Relaxed structures: amorphous Si oxynitride with 27% N

A learned potential made each cell by melting and quenching, and DFT then relaxed it at 0 K.

A cell of the glass, with its volume free (N16O46Si35), relaxed in r2SCAN+rVV10:
97
Lattice="10.8756 0 0 0 10.8756 0 0 0 10.8756" pbc="T T T"
Si 8.253 0.241 0.134
O 8.084 1.839 0.142
Si 6.816 2.875 0.175
Si 9.683 8.771 0.192
Si 2.562 10.58 0.348
O 8.162 8.199 0.354
Si 5.434 0.561 0.497
O 7.33 4.256 0.832
Si 6.69 8.76 0.763
N 6.8 10.469 0.821
N 9.659 10.395 0.86
Si 8.901 4.554 1.009
O 10.706 7.86 1.032
O 4.033 10.82 0.988
N 5.61 2.16 1.139
O 3.447 3.871 1.15
N 0.869 5.41 1.128
O 3.705 7.317 1.327
O 1.404 10.65 1.452
O 9.618 3.293 1.714
Si 2.105 4.507 1.876
O 9.15 5.875 1.903
Si 10.659 6.505 1.947
Si 4.472 2.987 2.087
Si 10.8 10.726 2.143
O 6.489 8.319 2.298
O 1.392 3.134 2.386
Si 10.731 2.88 2.796
O 10.564 1.263 2.926
Si 3.306 7.132 2.857
O 3.685 1.846 2.954
N 2.755 5.524 3.132
O 2.194 8.258 3.168
O 4.973 4.051 3.292
O 10.759 9.554 3.279
N 0.005 6.806 3.643
O 4.654 7.393 3.712
Si 5.795 8.558 3.722
Si 0.77 8.365 3.942
O 5.081 10.04 3.879
O 10.521 3.935 4.021
Si 3.768 4.708 4.232
Si 3.806 1.995 4.572
Si 10.635 5.414 4.699
O 3.087 3.386 4.949
N 5.442 1.634 4.979
N 6.699 8.461 5.187
Si 4.867 0.006 5.285
O 7.761 0.456 5.269
O 7.792 3.175 5.377
N 3.221 0.645 5.488
O 1.131 8.798 5.466
O 1.07 5.395 5.647
O 6.593 5.532 5.601
O 9.253 5.482 5.558
N 3.877 5.71 5.618
Si 6.942 1.833 5.717
O 3.804 8.697 5.85
Si 7.93 4.677 6.019
Si 7.383 9.915 5.99
Si 5.342 8.54 6.41
Si 2.379 5.782 6.482
Si 5.288 5.771 6.558
Si 2.325 8.771 6.584
N 5.744 10.195 6.673
O 8.652 9.644 6.995
Si 2.864 0.782 7.162
O 6.723 1.759 7.348
N 2.136 7.287 7.347
N 5.386 7.242 7.507
O 2.434 10.104 7.536
O 5.307 4.539 7.597
O 7.917 4.527 7.648
O 1.619 1.71 7.747
O 4.112 1.589 7.894
O 2.507 4.958 7.893
Si 5.615 1.745 8.545
Si 6.591 4.491 8.603
Si 8.645 9.335 8.594
O 7.513 8.203 8.656
Si 2.17 6.332 8.754
Si 6.212 7.36 9.054
Si 1.609 2.106 9.315
O 9.953 8.788 9.435
O 8.277 10.685 9.418
N 6.219 3.107 9.479
O 6.584 5.847 9.493
O 0.751 6.118 9.465
O 5.493 0.644 9.734
O 3.377 6.708 9.744
N 1.034 3.382 10.028
O 2.231 0.856 10.112
Si 0.358 4.84 10.4
O 9.597 4.795 10.438
N 5.52 8.174 10.442
O 2.761 9.123 10.518
Si 3.835 7.898 10.731

A cell of the glass, with its volume free (N18O49Si38), relaxed in r2SCAN+rVV10:
105
Lattice="11.3429 0 0 0 11.3429 0 0 0 11.3429" pbc="T T T"
Si 5.148 3.755 0.017
Si 9.576 0.13 0.416
N 7.39 7.502 0.381
O 8.57 10.134 0.463
N 6.392 2.767 0.668
O 10.692 3.163 0.917
Si 6.249 6.478 1.132
O 11.082 6.321 1.498
O 4.829 6.99 1.715
O 9.836 0.792 1.919
O 2.201 6.799 1.947
Si 10.028 2.38 2.184
Si 7.085 2.727 2.27
O 8.62 3.204 2.286
O 1.393 4.376 2.388
Si 0.932 5.948 2.491
O 6.982 5.935 2.514
O 7.069 1.187 2.71
Si 3.596 6.772 2.748
O 5.865 10.249 2.921
O 3.349 10.859 3.189
O 2.959 2.323 3.397
O 6.292 3.681 3.361
O 10.919 2.566 3.517
Si 2.396 3.858 3.57
Si 4.482 9.725 3.579
N 3.436 5.268 3.749
N 3.783 8.175 3.669
Si 6.333 0.256 3.772
Si 6.65 5.165 3.899
O 0.464 6.392 3.961
Si 3.409 0.896 4.093
O 5.011 1.069 4.322
O 1.486 3.755 4.91
O 5.591 5.806 4.942
Si 11.305 3.192 4.964
O 7.917 5.472 5.028
N 7.244 11.136 5.13
N 8.319 2.608 5.249
O 7.311 8.401 5.229
Si 10.982 6.148 5.327
N 4.877 9.617 5.348
O 2.556 0.446 5.415
N 10.363 4.562 5.383
Si 4.034 5.524 5.357
Si 3.66 8.406 5.375
O 9.726 7.194 5.457
Si 8.15 7.124 5.741
Si 8.798 4.039 5.843
N 2.121 8.957 5.901
Si 6.514 9.748 5.918
Si 7.971 1.152 5.983
O 11.219 2.129 6.146
O 0.179 10.887 6.139
N 3.47 6.9 6.175
Si 1.766 10.594 6.243
O 3.825 4.237 6.307
O 0.675 6.528 6.512
O 9.215 0.524 6.832
Si 1.939 7.484 6.812
Si 10.796 0.776 6.91
O 6.789 1.384 7.063
O 7.73 7.035 7.285
O 8.598 4.371 7.432
N 6.628 9.636 7.69
O 2.064 10.683 7.812
Si 3.885 3.874 7.887
O 4.853 2.614 8.041
O 11.262 0.972 8.43
Si 6.293 2.032 8.402
O 1.958 7.65 8.401
Si 7.097 8.105 8.354
O 2.499 3.349 8.531
O 4.434 10.74 8.647
O 4.504 5.131 8.686
Si 8.456 4.192 9.034
O 5.825 7.309 9.032
Si 5.962 10.594 9.089
Si 2.92 10.789 9.155
N 7.251 3.066 9.381
N 6.339 0.825 9.615
N 8.258 8.395 9.56
O 9.849 3.739 9.749
O 7.971 5.586 9.691
Si 4.899 6.228 9.8
Si 0.53 0.827 9.927
N 2.299 0.82 9.901
Si 2.353 7.952 9.934
Si 2.558 2.514 9.963
O 2.7 9.506 10.117
O 0.839 2.569 10.303
O 3.595 7.005 10.344
Si 8.437 6.933 10.42
O 6.195 9.751 10.483
Si 7.183 1.89 10.679
O 0.581 5.037 10.749
O 9.986 6.765 10.651
Si 11.068 3.672 10.802
N 3.72 3.167 10.941
O 1.093 7.626 10.87
N 10.977 11.313 10.944
Si 7.595 9.114 11.016
O 8.567 1.318 11.178
N 5.612 5.391 11.208
Si 0.064 6.486 11.266

A cell of the glass, with its volume free (N18O47Si37), relaxed in r2SCAN+rVV10:
102
Lattice="11.1858 0 0 0 11.1858 0 0 0 11.1858" pbc="T T T"
Si 0.313 3.639 0.42
O 5.051 6.444 0.543
Si 4.803 8.01 0.622
Si 4.822 1.372 0.826
O 3.901 4.247 0.783
O 1.133 7.585 0.844
O 1.7 2.99 0.907
O 1.549 10.245 0.956
O 8.047 2.716 1.071
Si 6.504 10.202 1.094
O 6.096 8.666 1.372
O 3.528 8.41 1.515
O 8.027 10.435 1.542
O 10.47 3.252 1.584
Si 1.968 8.775 1.584
N 5.481 0.15 1.847
Si 3.03 3.358 1.798
N 4.123 2.132 2.208
Si 9.146 2.614 2.272
O 9.333 1.055 2.802
Si 8.575 10.761 3.014
Si 4.679 0.871 3.191
O 2.51 3.979 3.178
O 1.679 8.744 3.159
O 8.829 3.616 3.525
O 7.821 6.15 3.541
N 9.093 9.212 3.675
O 10.294 6.592 3.941
O 3.634 11.094 3.919
Si 8.868 7.389 3.966
O 7.446 11.12 4.156
Si 7.892 4.671 4.347
O 6.508 3.791 4.514
O 5.547 1.393 4.562
Si 2.597 4.473 4.712
Si 2.172 8.509 4.672
O 1.288 5.396 4.828
O 4.023 5.253 4.863
O 3.543 7.696 4.918
Si 0.144 6.441 5.214
Si 9.044 9.369 5.412
N 0.849 7.902 5.535
Si 6.615 0.056 5.572
Si 6.048 2.662 5.573
N 8.454 7.796 5.593
N 2.13 9.959 5.627
Si 3.585 10.814 5.551
O 2.472 3.284 5.817
Si 4.211 6.526 5.889
O 10.418 10.057 5.907
N 5.235 10.212 5.9
N 8.126 5.118 5.996
N 5.771 7.213 6.298
Si 0.68 9.38 6.343
O 3.391 0.981 6.369
O 7.921 10.23 6.376
N 7.027 1.555 6.502
Si 7.401 6.714 6.453
O 4.9 3.171 6.569
O 10.596 6.024 6.579
Si 3.432 2.501 6.873
Si 5.234 8.806 7.015
O 3.496 5.937 7.208
Si 9.267 5.473 7.292
N 3.751 8.615 7.694
O 9.534 1.993 7.753
O 8.164 6.545 7.921
O 0.513 9.245 7.921
Si 7.933 1.618 7.998
Si 7.878 9.894 8.075
N 6.366 9.256 8.26
N 1.744 4.378 8.401
O 3.34 2.266 8.486
N 9.968 4.545 8.527
O 9.162 9.056 8.498
O 7.917 0.175 8.69
Si 2.978 5.452 8.68
Si 9.568 3.007 9.047
O 4.438 11.111 9.007
Si 10.658 8.958 9.121
Si 0.37 4.525 9.197
Si 3.222 8.28 9.221
N 7.935 2.707 9.432
Si 3.282 0.98 9.464
O 4.357 4.974 9.483
Si 5.405 9.889 9.545
O 1.714 0.531 9.638
N 2.427 6.794 9.626
O 10.937 7.501 9.767
O 2.099 9.237 9.906
O 10.888 2.915 10.122
O 10.873 10.136 10.229
N 4.572 8.622 10.262
Si 1.265 10.434 10.534
Si 1.001 6.804 10.613
O 6.406 10.482 10.689
N 0.445 5.167 10.833
Si 7.135 2.994 10.928
O 3.573 1.174 11.041
O 5.907 1.974 11.008
O 6.455 4.455 11.01
Si 4.927 5.029 10.996

A cell of the glass, with its volume free (N16O46Si35), relaxed in r2SCAN+rVV10:
97
Lattice="10.6868 0 0 0 10.6868 0 0 0 10.6868" pbc="T T T"
N 8.849 3.834 0.237
O 7.255 5.936 0.164
O 6.247 8.16 0.24
O 3.828 8.797 0.427
Si 5.285 9.445 0.378
Si 1.608 0.779 0.483
N 1.516 7.432 0.527
Si 0.422 8.607 0.509
O 3.226 0.797 0.657
Si 1.347 3.542 0.785
O 0.874 10.129 0.937
O 2.865 3.789 1.061
Si 4.441 4.005 1.191
Si 7.912 4.934 1.193
O 0.988 2.043 1.312
O 0.412 4.774 1.264
Si 7.256 0.691 1.387
O 9.876 8.312 1.535
N 5.653 10.662 1.567
O 4.957 2.568 1.743
Si 4.327 1.077 1.819
O 8.424 10.312 1.756
O 4.533 5.367 2.079
O 6.829 4.202 2.151
O 8.871 5.748 2.236
O 7.653 1.805 2.486
Si 9.08 9.147 2.659
O 3.501 1.055 3.209
Si 7.286 3.121 3.306
O 7.863 8.295 3.365
Si 4.26 5.85 3.581
Si 9.346 5.295 3.71
O 3.29 9.234 3.803
O 0.274 5.086 3.882
O 8.55 3.873 4.023
O 2.834 6.603 3.966
O 5.121 7.17 4.109
N 9.904 9.207 4.322
Si 3.229 0.043 4.428
O 6.152 2.67 4.367
O 4.452 4.571 4.515
Si 3.689 7.881 4.569
O 0.795 2.745 4.811
Si 8.597 8.084 4.81
N 8.958 6.42 4.982
N 1.676 0.252 5.158
Si 0.825 4.319 5.188
O 4.571 0.196 5.404
Si 5.142 3.43 5.38
Si 0.235 9.982 5.495
O 2.226 4.647 5.943
Si 0.923 1.608 5.958
O 7.841 8.585 6.148
N 3.915 2.539 6.221
O 3.552 8.172 6.153
N 10.197 0.651 6.346
O 10.426 4.602 6.358
O 6.042 4.088 6.543
Si 9.368 5.793 6.522
O 8.085 2.365 6.591
O 0.756 8.976 6.727
Si 4.425 1.004 6.835
Si 2.796 3.572 7.044
Si 7.4 3.679 7.287
O 8.19 5.089 7.341
Si 8.895 1.133 7.359
N 1.487 2.452 7.38
O 9.986 6.969 7.453
Si 3.939 8.957 7.525
O 5.584 8.795 7.59
Si 7.235 8.967 7.604
O 3.527 10.553 7.601
O 5.596 1.38 7.902
N 7.74 10.605 7.953
O 3.572 4.429 8.194
Si 1.129 8.702 8.254
N 2.717 8.36 8.674
N 9.561 1.994 8.75
O 7.205 3.294 8.839
O 5.671 6.229 8.839
N 7.832 7.835 8.812
Si 0.577 2.305 8.854
Si 9.486 7.418 8.944
Si 6.537 0.622 9.038
Si 4.453 5.236 9.303
N 10.578 8.68 9.4
O 1.309 1.03 9.592
O 5.509 10.246 9.666
Si 8.324 2.631 9.839
N 0.772 3.701 9.815
Si 6.702 7.038 9.841
O 9.787 6.134 9.887
O 3.535 6.239 10.128
N 7.353 1.322 10.44
O 5.042 4.181 10.391
Si 2.868 7.683 10.384
Si 10.276 4.743 10.524
